Relaxed surfaces of BeGa2O4 (I-42d)

Miller indices refer to the conventional cell with roughly a = 6.6 Å, c = 6.5 Å. A slab's termination, or an adsorbate's site, needn't be the most stable one. Unless it was free, the lattice is the bulk crystal's, which may come from another functional.

A (101) slab (12 Be, 24 Ga and 48 O atoms), relaxed in r2SCAN:
84
Lattice="6.5847 0 0 0 9.2413 0 0 0 27.8003" pbc="T T F"
O 0.039 7.616 7.373
O 3.452 2.907 7.818
Be 0.001 6.053 7.829
Ga 5.089 8.352 7.87
Be 3.319 1.443 8.027
O 3.467 7.518 7.973
O 5.217 5.401 8.203
O 1.955 0.633 8.26
O 1.428 5.881 8.301
O 4.768 0.793 8.361
O 0.171 3.234 8.437
Ga 1.676 7.939 8.428
Ga 4.968 3.516 8.536
Ga 1.022 1.896 9.285
Ga 4.136 6.37 9.333
Ga 1.526 4.757 9.744
O 5.274 7.78 9.996
Ga 4.969 0.452 10.25
O 1.343 7.844 10.281
O 1.966 3.082 10.368
O 4.652 3.156 10.423
O 3.117 5.571 10.546
O 0.046 1.027 10.649
O 0.04 5.464 10.684
O 3.31 0.891 10.798
Be 0.046 7.072 10.901
Be 3.285 2.55 11.07
Ga 5.599 4.215 11.578
Ga 2.202 8.852 11.556
Be 3.249 5.937 12.135
Be 0.05 1.391 12.247
O 3.365 7.6 12.333
O 0.068 2.994 12.503
O 6.515 7.443 12.524
O 3.215 2.808 12.705
O 4.64 5.278 12.758
O 1.366 0.636 12.858
O 5.221 0.742 12.881
O 1.918 5.386 12.894
Ga 4.926 8.157 13.145
Ga 1.639 3.593 13.238
Ga 4.251 1.924 13.944
Ga 0.958 6.607 13.857
Ga 4.932 4.937 14.562
Ga 1.634 0.373 14.656
O 5.21 3.145 14.906
O 1.928 7.789 14.92
O 4.659 7.895 14.943
O 1.348 3.253 15.043
O 6.508 5.723 15.096
O 3.222 1.088 15.277
O 3.36 5.537 15.298
O 0.073 0.93 15.468
Be 3.342 7.14 15.554
Be 6.541 2.594 15.665
Ga 2.306 4.316 16.222
Ga 5.494 8.92 16.244
Be 6.578 5.98 16.73
Be 3.338 1.459 16.899
O 0.018 7.64 17.003
O 3.332 3.067 17.117
O 3.338 7.504 17.152
O 6.409 2.96 17.254
O 1.36 5.375 17.378
O 5.258 5.449 17.432
O 4.636 0.687 17.519
Ga 1.677 8.079 17.55
O 1.982 0.75 17.805
Ga 4.818 3.774 18.056
Ga 0.843 2.161 18.468
Ga 4.314 6.634 18.515
Ga 1.675 5.015 19.264
Ga 4.969 0.592 19.372
O 3.463 5.297 19.364
O 1.476 7.738 19.439
O 4.72 2.65 19.5
O 5.247 7.898 19.54
O 1.925 3.13 19.597
O 0.175 1.013 19.827
Be 0.026 7.088 19.773
Ga 1.797 0.179 19.93
Be 3.293 2.478 19.971
O 0.159 5.624 19.983
O 3.331 0.914 20.427

A (101) slab (6 Be, 12 Ga and 24 O atoms), relaxed in r2SCAN with the first 14 atoms held:
42
Lattice="5.6736 0 0 -1.8526 5.3626 0 0 0 27.2228" pbc="T T F"
Ga 1.646 1.637 11.59
Be 4.573 0.784 12.168
O 3.284 1.775 12.455
O -0.404 4.258 12.633
O 0.258 1.486 12.793
O 2.433 4.682 12.876
Ga 3.738 3.401 13.196
Ga 0.901 4.633 13.9
Ga 0.662 1.55 14.604
O 2.3 0.735 14.924
O 3.809 2.998 15.007
O 0.972 3.278 15.167
O 4.947 0.59 15.346
Be 3.589 1.485 15.633
Ga 3.514 3.547 7.02
O -0.467 4.431 7.724
Be 0.757 3.509 7.99
O 3.3 1.767 8.075
O 0.48 1.988 8.229
O 2.125 4.237 8.215
Ga 1.822 0.714 8.504
Ga 4.645 1.863 9.322
Ga 2.64 4.188 10.018
O 1.932 0.294 10.335
O 4.282 3.393 10.295
O 4.796 0.545 10.566
O 1.229 3.228 10.706
Be -0.119 4.145 11.022
Ga 3.513 4.362 16.235
Be 0.765 3.538 16.792
O -0.519 4.532 17.066
O 3.307 1.569 17.272
O 2.138 4.154 17.415
O 0.462 2.094 17.457
Ga 1.73 0.812 17.841
Ga 4.648 1.918 18.521
Ga 2.515 4.172 19.264
O 1.436 0.389 19.625
O 5.023 0.509 19.619
O 4.107 3.297 19.591
Be -0.354 4.23 19.922
O 1.028 3.711 20.094

A (100) slab (8 Be, 16 Ga and 32 O atoms), relaxed in r2SCAN:
56
Lattice="6.4841 0 0 0 6.5847 0 0 0 28.3943" pbc="T T F"
O 0.732 0.002 7.37
O 1.002 3.291 7.372
Ga 0.868 1.646 8.014
Ga 0.868 4.939 8.042
O 2.475 1.343 9.209
O 5.743 1.95 9.208
O 5.888 4.705 9.307
O 2.331 5.173 9.307
Be 6.258 3.295 9.747
Be 1.963 6.583 9.749
Ga 4.11 1.646 9.996
O 0.74 0.108 10.742
O 0.996 3.186 10.741
Ga 2.534 4.219 10.849
Ga 5.686 5.659 10.85
O 4.157 0.088 11.079
O 4.062 3.204 11.08
Ga 0.868 1.647 11.693
O 5.834 4.675 12.433
O 2.386 5.202 12.433
Be 4.908 3.303 12.536
Be 3.312 6.574 12.537
O 2.397 1.354 12.659
O 5.823 1.938 12.659
Ga 0.868 4.938 13.478
O 3.978 3.394 13.906
O 4.242 6.483 13.906
Ga 5.731 0.955 14.197
Ga 2.489 2.338 14.197
O 1 3.394 14.488
O 0.736 6.483 14.488
Ga 4.11 4.939 14.917
O 2.581 1.354 15.735
O 5.639 1.938 15.735
Be 0.07 3.303 15.858
Be 1.666 6.574 15.858
O 5.628 4.675 15.961
O 2.592 5.202 15.961
Ga 4.11 1.645 16.702
O 0.82 0.089 17.314
O 0.915 3.204 17.315
Ga 2.444 4.218 17.545
Ga 5.776 5.658 17.545
O 4.238 0.107 17.653
O 3.982 3.185 17.652
Ga 0.868 1.646 18.398
Be 5.205 3.294 18.645
Be 3.016 6.582 18.648
O 5.573 4.704 19.087
O 2.646 5.172 19.087
O 2.501 1.343 19.186
O 5.717 1.949 19.186
Ga 4.11 1.646 20.38
Ga 4.11 4.938 20.352
O 4.244 0.001 21.022
O 3.974 3.291 21.024

A (110) slab (6 Be, 12 Ga and 24 O atoms), relaxed in r2SCAN:
42
Lattice="5.6736 0 0 -1.9685 5.3212 0 0 0 27.586" pbc="T T F"
O -0.879 5.157 6.91
O 4.123 0.591 7.264
Be 5.581 0.019 7.849
Ga 0.615 5.08 7.77
Ga 4.052 2.057 8.488
O 3.729 3.829 8.887
O -0.071 1.266 9.056
O 1.028 4.036 9.286
O 2.594 1.228 9.365
Ga 1.168 2.302 9.88
Be 0.889 5.239 10.376
Ga 3.643 4.335 10.679
O 4.228 0.119 11.238
O -0.419 5.014 11.313
O 0.635 2.395 11.648
O 3.256 2.786 11.675
Ga 4.669 1.683 12.154
Be 1.91 2.607 12.647
Ga 0.062 4.859 13.092
O 2.129 1.309 13.646
O 1.599 3.943 13.556
O 4.966 1.309 13.94
O -1.238 3.943 14.03
Ga 2.899 4.859 14.494
Be -0.927 2.607 14.939
Ga 1.833 1.683 15.433
O 3.472 2.395 15.938
O 0.419 2.786 15.911
O 1.392 0.119 16.349
O 2.418 5.014 16.273
Ga 0.806 4.335 16.907
Be 3.726 5.239 17.21
Ga 4.005 2.302 17.706
O -0.242 1.228 18.221
O 3.865 4.036 18.3
O 2.766 1.266 18.53
O 0.892 3.829 18.699
Ga 1.215 2.057 19.098
Be 2.744 0.019 19.737
Ga 3.452 5.08 19.816
O 1.286 0.591 20.322
O 1.958 5.157 20.676

A (321) slab (12 Be, 24 Ga and 48 O atoms), relaxed in r2SCAN with the first 34 atoms held:
84
Lattice="5.6736 0 0 -2.0844 14.0942 0 0 0 24.7478" pbc="T T F"
O 2.072 4.698 10.486
Ga 2.001 2.844 10.553
O 1.431 11.481 10.578
Ga -1.19 13.636 10.746
O 4.909 4.804 10.79
Be 3.821 0.565 10.87
O 3.533 2.135 11.295
Be 4.689 6.357 11.309
O -0.611 9.517 11.695
O 0.696 2.296 11.756
O 2.415 9.077 11.761
Ga 4.838 3.313 11.893
Ga 1.762 5.634 12.043
O 0.374 6.845 12.113
O 1.957 13.77 12.244
O 3.4 6.459 12.336
Ga 1.885 11.915 12.311
Ga 0.778 8.614 12.504
O -0.88 13.876 12.548
Be 3.705 9.637 12.627
Be 0.984 1.334 13.067
O 3.417 11.207 13.052
O 4.384 4.054 13.519
O 1.358 4.495 13.453
O 0.58 11.368 13.514
Ga -0.952 12.384 13.651
Ga 3.731 0.611 13.801
O 2.342 1.822 13.871
O 3.925 8.747 14.001
O 5.368 1.436 14.094
Ga 3.853 6.893 14.069
Ga 2.746 3.592 14.262
O 1.088 8.854 14.306
Be 0 4.614 14.385
O -1.219 11.07 6.936
Ga 3.667 12.543 7.403
O 3.923 0.975 7.514
O -0.992 14.023 7.634
Be -1.362 10.019 7.994
Be 3.318 2.304 8.115
O 3.075 5.271 8.128
O 2.049 12.331 8.207
O 0.374 5.823 8.292
Ga 0.835 13.768 8.277
Ga 0.069 1.461 8.445
O 4.661 2.987 8.552
O -0.073 9.427 8.717
O 1.835 2.307 8.767
Ga 4.607 4.828 8.879
Ga 0.163 7.553 8.943
Be 1.911 5.649 9.006
O 3.076 9.898 8.968
Be 2.583 11.349 9.47
O 1.778 7.228 9.68
O 5.208 0.475 9.988
O 4.436 7.331 10.093
Ga 3 8.449 10.107
O -1.517 11.901 10.102
O 0.47 14.075 10.067
Ga -0.173 10.574 10.229
O -0.268 6.207 14.809
Be 0.771 10.384 14.877
O -1.613 13.189 15.26
O 1.082 13.636 15.294
Ga 1.161 7.314 15.391
O 2.783 6.421 15.511
Ga 3.799 9.697 15.627
O -0.473 10.779 15.686
O 2.2 10.752 15.741
Ga 2.44 12.478 15.66
O 0.301 3.8 15.774
Be -0.394 13.977 15.84
Ga -0.228 2.021 15.911
O 3.22 3.651 15.991
O 1.329 1.152 16.627
Ga 4.34 6.982 16.979
Ga 2.631 2.305 17.138
O 0.584 6.806 17.128
O 3.634 8.57 17.052
O 4.256 1.522 17.21
Be 3.099 4.605 17.193
Ga 0.425 4.888 17.278
O 4.311 5.309 17.791
O 1.892 4.001 18.025
